Relaxed structures from a DFT study of interstitial H in amorphous In-Ga-Zn oxide (In:Ga:Zn = 5:1:3)

They can include metastable forms and reference structures, such as a clean host or a free molecule. Learned potentials proposed many of the starting structures, and made any amorphous part.

A periodic cell (Ga8HIn40O96Zn24, charge -1), relaxed in HSE06:
169
Lattice="12.8931 0 0 0 12.8931 0 0 0 12.8931" pbc="T T T"
O 7.624 3.072 0.126
O 4.192 10.05 0.117
O 7.324 10.825 0.191
Zn 9.254 1.889 0.359
O 5.889 7.962 0.364
O 12.67 0.362 0.492
O 12.06 8.379 0.484
In 1.541 4.842 0.615
O 4.317 2.623 0.944
O 3.369 5.917 0.882
In 6.241 1.608 1
O 9.064 8.476 0.961
In 3.873 7.94 1.155
Zn 0.637 7.683 1.394
O 8.279 0.604 1.465
O 9.527 5.52 1.531
O 12.72 5.776 1.458
Zn 0.923 11.735 1.493
O 6.237 5.375 1.612
Zn 7.17 8.865 1.679
In 10.825 9.763 1.744
Zn 4.458 11.241 1.65
O 5.496 12.819 1.915
In 7.952 4.137 2.002
Zn 2.874 1.93 2.137
O 9.702 2.843 2.06
In 4.376 4.459 2.067
Ga 12.59 1.245 2.152
In 11.237 4.326 2.18
In 7.518 11.663 2.164
O 2.354 3.814 2.298
Ga 9.369 7.167 2.265
O 1.457 0.641 2.524
O 2.074 8.059 2.51
O 5.984 10.211 2.517
O 12.588 10.645 2.59
O 2.705 11.103 2.556
O 12.655 2.954 2.776
O 6.598 2.712 2.882
O 9.226 10.559 2.89
O 11.192 0.391 2.979
O 4.702 7.88 3.111
O 7.854 7.724 3.169
O 10.734 7.96 3.217
In 9.243 1.108 3.41
In 6.213 6.491 3.517
In 1.446 9.782 3.692
O 3.832 1.467 3.799
Zn 1.104 3.978 3.772
Zn 5.559 0.443 3.998
O 7.73 5.02 3.968
O 7.428 12.799 4.036
O 11.141 5.122 4.082
O 4.48 5.298 4.062
In 2.643 12.575 4.119
In 2.956 6.982 4.19
In 5.09 9.74 4.331
Zn 9.402 9.152 4.365
O 1.21 5.782 4.516
In 12.216 6.803 4.486
In 11.647 11.898 4.458
O 0.353 8.529 4.836
In 7.071 3.152 4.892
O 3.164 9.095 4.926
O 0.954 11.503 4.944
O 4.512 11.708 4.898
O 9.125 2.565 4.992
O 7.044 9.932 5.244
O 10.79 10.207 5.295
O 9.74 12.804 5.273
Zn 10.351 4.089 5.432
O 1.707 3.275 5.507
Zn 8.133 5.994 5.588
In 3.63 2.317 5.708
O 6.157 7.248 5.655
O 5.759 1.798 5.846
In 8.029 11.721 5.784
O 12.258 0.673 5.851
O 8.839 7.851 5.968
O 2.781 0.445 6.148
Zn 0.285 2.342 6.283
O 3.13 6.67 6.331
O 6.761 4.559 6.433
Zn 1.903 5.077 6.488
In 4.992 5.746 6.52
Ga 7.187 8.58 6.466
In 12.185 9.264 6.479
In 10.267 1.372 6.642
O 11.807 7.057 6.566
O 11.496 3.17 6.812
O 9.411 5.096 6.787
Zn 2.818 8.593 6.786
In 0.898 12.52 6.869
O 3.853 3.941 6.952
In 4.199 11.888 7.074
O 6.401 12.057 7.16
In 9.944 7.096 7.626
O 4.13 9.81 7.649
O 12.48 11.069 7.636
O 1.11 8.723 7.701
O 8.955 11.333 7.71
In 6.468 1.202 7.83
O 8.512 1.961 7.802
O 1.016 1.49 8.1
In 7.983 4.178 8.095
O 0.844 5.211 8.188
O 6.955 9.058 8.183
Zn 11.856 4.336 8.277
O 10.98 8.856 8.342
O 2.224 11.832 8.364
O 4.526 0.57 8.538
In 12.831 7.134 8.517
O 10.932 0.84 8.631
O 5.191 5.632 8.61
Ga 4.578 3.889 8.664
In 10.695 10.962 8.739
O 8.31 6.41 8.806
In 7.291 11.032 8.93
O 6.191 3.041 8.958
Zn 2.664 0.866 9.13
O 11.121 5.915 9.066
In 1.046 10.27 9.162
Ga 12.504 1.571 9.256
Ga 4.411 9.592 9.424
O 7.228 0.21 9.668
O 3.244 3.232 9.707
Zn 7.159 7.743 9.665
In 9.15 1.052 9.78
O 12.489 3.321 9.93
O 8.638 3.731 10.057
In 1.523 4.438 10.138
O 2.711 6.246 10.211
O 5.475 10.966 10.206
Zn 4.618 6.279 10.333
O 5.243 8.188 10.349
O 0.385 8.252 10.287
O 2.774 9.745 10.312
Zn 5.232 0.14 10.422
O 12.238 10.82 10.361
O 9.699 11.9 10.434
In 9.491 5.7 10.469
O 12.866 0.711 10.803
O 7.897 9.412 10.807
O 3.123 0.706 11.079
In 6.835 3.385 11.073
Ga 1.648 7.281 11.218
O 10.485 7.503 11.316
O 5.297 4.744 11.496
O 7.745 6.484 11.468
In 11.705 9.159 11.466
O 10.191 1.435 11.642
O 5.701 1.649 11.665
In 3.795 2.652 11.734
O 0.585 5.841 11.748
In 11.415 12.444 11.773
Zn 1.474 0.214 11.897
In 6.022 9.643 11.911
Zn 8.807 10.905 11.888
O 1.877 3.422 12.041
Zn 8.756 8.042 12.043
In 11.998 2.856 12.087
O 10.532 4.845 12.106
Ga 2.598 10.026 12.113
Zn 11.739 6.413 12.547
O 1.425 11.284 12.557
Zn 6.276 6.085 12.674
O 2.15 8.281 12.671
O 10.642 10.698 12.7
H 9.918 4.966 12.862

A periodic cell (Ga8In40O96Zn24), relaxed in r2SCAN:
168
Lattice="12.8931 0 0 0 12.8931 0 0 0 12.8931" pbc="T T T"
O 7.594 3.075 0.118
O 4.189 10.066 0.119
O 7.302 10.852 0.155
O 12.592 0.913 0.252
Zn 9.254 1.947 0.298
O 5.907 7.95 0.343
O 12.08 8.501 0.517
In 1.626 4.823 0.7
In 6.201 1.628 0.947
O 4.232 2.62 0.885
O 3.456 5.865 0.917
O 9.043 8.508 0.981
In 3.874 7.922 1.149
O 8.259 0.673 1.426
Zn 0.638 7.749 1.385
O 12.813 5.857 1.476
O 9.519 5.649 1.557
Zn 1.065 11.666 1.584
O 6.239 5.486 1.665
Zn 7.169 8.898 1.656
In 10.84 9.797 1.736
Zn 4.504 11.212 1.672
In 7.957 4.246 1.899
O 5.489 12.832 1.896
O 9.679 2.893 2.014
In 11.171 4.425 1.988
Ga 12.618 1.315 2.082
Zn 2.844 1.931 2.115
In 7.526 11.71 2.121
In 4.507 4.373 2.199
O 12.772 3.119 2.293
Ga 9.367 7.247 2.341
O 1.433 0.606 2.429
O 2.449 3.831 2.416
O 2.075 8.069 2.518
O 6.021 10.219 2.55
O 12.59 10.72 2.611
O 2.742 11.071 2.566
O 6.381 2.927 2.804
O 11.249 0.476 2.915
O 9.281 10.688 2.862
O 4.695 7.886 3.094
In 9.265 1.173 3.345
O 7.874 7.864 3.263
O 10.735 8.009 3.296
In 6.257 6.571 3.579
Zn 0.987 4.047 3.703
In 1.457 9.754 3.748
O 3.817 1.45 3.764
O 7.804 5.09 3.943
O 7.41 0.008 3.992
Zn 5.539 0.447 3.973
O 11.317 4.987 4.04
In 2.684 12.549 4.118
O 4.563 5.329 4.195
In 2.965 6.989 4.205
Zn 9.275 9.269 4.354
In 5.158 9.656 4.393
In 11.634 11.9 4.393
O 1.208 5.803 4.521
In 12.189 6.799 4.505
In 7.037 3.247 4.837
O 9.091 2.625 4.941
O 0.303 8.543 4.881
O 0.975 11.508 4.922
O 4.563 11.674 4.884
O 3.161 9.105 4.953
O 9.764 12.866 5.148
O 7.25 9.957 5.206
O 10.71 10.242 5.315
O 1.669 3.278 5.406
Zn 10.369 4.086 5.391
Zn 8.297 5.948 5.583
O 5.931 7.573 5.639
In 3.601 2.359 5.677
In 8.049 11.816 5.718
O 12.25 0.656 5.819
O 5.735 1.896 5.806
O 2.802 0.448 6.131
O 8.805 7.742 6.104
Zn 0.289 2.318 6.206
O 6.813 4.718 6.4
Zn 1.899 5.067 6.448
O 3.078 6.69 6.36
In 4.983 5.825 6.48
Ga 7.219 8.627 6.487
In 12.086 9.252 6.507
In 10.228 1.375 6.605
O 11.759 7.046 6.629
O 11.511 3.133 6.773
Zn 2.815 8.609 6.813
In 0.896 12.488 6.834
O 9.508 5.055 6.865
O 3.808 3.972 6.968
In 4.205 11.902 7.054
O 6.39 12.142 7.095
O 12.452 11.066 7.645
O 8.974 11.53 7.64
O 8.48 2.034 7.726
O 1.094 8.735 7.71
O 4.166 9.823 7.65
In 6.43 1.308 7.785
In 9.918 7.049 7.813
O 1.046 1.485 8.021
In 7.981 4.235 8.134
O 0.825 5.164 8.136
Zn 11.813 4.34 8.196
O 7.103 9.168 8.211
O 10.895 8.869 8.433
O 2.214 11.814 8.355
O 4.512 0.611 8.536
In 12.891 7.095 8.504
O 10.882 0.829 8.605
O 5.194 5.711 8.578
Ga 4.547 3.979 8.677
In 10.643 11.005 8.726
In 7.296 11.207 8.845
O 6.189 3.153 8.963
Zn 2.635 0.807 9.102
Ga 12.496 1.543 9.114
O 8.339 6.292 9.06
O 11.167 5.838 9.188
In 1 10.268 9.183
Ga 4.408 9.653 9.438
O 7.198 0.337 9.627
Zn 7.245 7.805 9.611
In 9.114 1.204 9.77
O 3.219 3.344 9.774
O 12.504 3.273 9.852
O 8.728 3.513 10.089
In 1.476 4.498 10.119
O 2.685 6.349 10.089
O 5.541 11.005 10.192
Zn 4.595 6.361 10.291
O 0.343 8.236 10.299
O 5.28 8.226 10.305
O 2.765 9.806 10.345
Zn 5.265 0.209 10.407
O 12.163 10.772 10.38
O 9.558 11.878 10.4
O 12.855 0.652 10.667
In 9.709 5.333 10.754
O 3.074 0.717 11.043
O 7.966 9.069 11.013
In 6.825 3.534 11.103
Ga 1.672 7.328 11.213
O 5.207 4.826 11.471
O 10.537 7.208 11.535
In 11.601 9.044 11.453
O 10.258 1.439 11.634
O 5.666 1.724 11.627
In 3.706 2.648 11.727
In 11.345 12.411 11.665
O 0.724 5.818 11.771
O 7.941 5.881 11.832
Zn 1.435 0.276 11.888
In 12.205 2.638 11.898
In 6.034 9.626 11.896
Zn 8.796 10.751 11.864
O 1.569 3.272 12.106
Zn 8.706 7.642 12.204
Ga 2.571 10.094 12.152
O 11.081 4.324 12.429
Zn 11.844 6.212 12.607
O 1.372 11.372 12.609
Zn 6.178 6.065 12.694
O 2.144 8.322 12.681
O 10.616 10.716 12.677
